Relaxed structures from a DFT study of the etch step HF(g) → F (on 1 W) + H (on 2 W) (HF breaking its H-F bond) on bare W(110)

They can include metastable forms and reference structures, such as a clean host or a free molecule. Learned potentials proposed many of the starting structures, and made any amorphous part.

A slab (FHW64), relaxed in r2SCAN+rVV10 with the first 32 atoms held:
66
Lattice="10.9511 0 0 -3.6504 10.3248 0 0 0 22.5" pbc="T T F"
W 0.913 1.291 6
W 3.65 1.291 6
W 6.388 1.291 6
W 9.126 1.291 6
W 0 3.872 6
W 2.738 3.872 6
W 5.475 3.872 6
W 8.213 3.872 6
W -0.913 6.453 6
W 1.825 6.453 6
W 4.563 6.453 6
W 7.301 6.453 6
W -1.825 9.034 6
W 0.913 9.034 6
W 3.65 9.034 6
W 6.388 9.034 6
W 0 0 8.235
W 2.738 0 8.235
W 5.476 0 8.235
W 8.213 0 8.235
W -0.913 2.581 8.235
W 1.825 2.581 8.235
W 4.563 2.581 8.235
W 7.301 2.581 8.235
W -1.825 5.162 8.235
W 0.913 5.162 8.235
W 3.65 5.162 8.235
W 6.388 5.162 8.235
W -2.738 7.744 8.235
W 0 7.744 8.235
W 2.738 7.744 8.235
W 5.475 7.744 8.235
W 0.914 1.292 10.478
W 3.651 1.29 10.477
W 6.389 1.291 10.477
W 9.126 1.291 10.479
W -0.001 3.872 10.477
W 2.737 3.871 10.476
W 5.469 3.876 10.481
W 8.213 3.872 10.476
W 1.832 6.448 10.481
W -0.912 6.454 10.476
W 4.561 6.45 10.483
W 7.301 6.454 10.479
W -1.824 9.035 10.479
W 0.913 9.034 10.476
W 3.652 9.035 10.48
W 6.389 9.036 10.477
W 5.475 0.002 12.641
W 8.214 0.002 12.647
W 1.819 2.572 12.634
W 4.562 2.572 12.628
W 7.298 2.585 12.641
W 10.035 2.578 12.641
W -1.823 5.163 12.641
W 0.904 5.159 12.628
W 6.404 5.174 12.63
W -2.735 7.744 12.645
W 0.005 7.742 12.641
W 2.743 7.763 12.631
W 5.484 7.757 12.643
W -0.914 10.321 12.641
W 7.297 10.32 12.645
W 3.648 5.158 12.695
H 4.35 6.138 14.868
F 3.804 5.377 15.06

A slab (FHW64), relaxed in r2SCAN+rVV10 with the first 32 atoms held:
66
Lattice="10.9511 0 0 -3.6504 10.3248 0 0 0 22.5" pbc="T T F"
W 0.913 1.291 6
W 3.65 1.291 6
W 6.388 1.291 6
W 9.126 1.291 6
W 0 3.872 6
W 2.738 3.872 6
W 5.475 3.872 6
W 8.213 3.872 6
W -0.913 6.453 6
W 1.825 6.453 6
W 4.563 6.453 6
W 7.301 6.453 6
W -1.825 9.034 6
W 0.913 9.034 6
W 3.65 9.034 6
W 6.388 9.034 6
W 0 0 8.235
W 2.738 0 8.235
W 5.476 0 8.235
W 8.213 0 8.235
W -0.913 2.581 8.235
W 1.825 2.581 8.235
W 4.563 2.581 8.235
W 7.301 2.581 8.235
W -1.825 5.162 8.235
W 0.913 5.162 8.235
W 3.65 5.162 8.235
W 6.388 5.162 8.235
W -2.738 7.744 8.235
W 0 7.744 8.235
W 2.738 7.744 8.235
W 5.475 7.744 8.235
W 0.913 1.29 10.479
W 3.65 1.289 10.475
W 6.388 1.292 10.477
W 9.125 1.29 10.479
W 0.001 3.872 10.479
W 2.737 3.868 10.472
W 5.476 3.872 10.476
W 8.213 3.873 10.48
W -0.913 6.453 10.478
W 1.826 6.455 10.482
W 4.558 6.457 10.481
W 7.3 6.452 10.477
W -1.824 9.034 10.475
W 0.919 9.03 10.482
W 3.648 9.033 10.481
W 6.391 9.036 10.473
W 0.001 0 12.639
W 2.74 -0.001 12.641
W 5.478 0.012 12.633
W 8.219 0.007 12.635
W -0.911 2.581 12.647
W 1.826 2.58 12.638
W 4.564 2.582 12.642
W 7.3 2.585 12.642
W 3.65 5.147 12.625
W 0.909 5.154 12.637
W 6.384 5.164 12.649
W 9.123 5.162 12.642
W -2.738 7.742 12.642
W -0.011 7.739 12.633
W 5.489 7.747 12.627
W 2.731 7.75 12.697
H 3.642 7.023 15.009
F 2.92 7.629 15.108
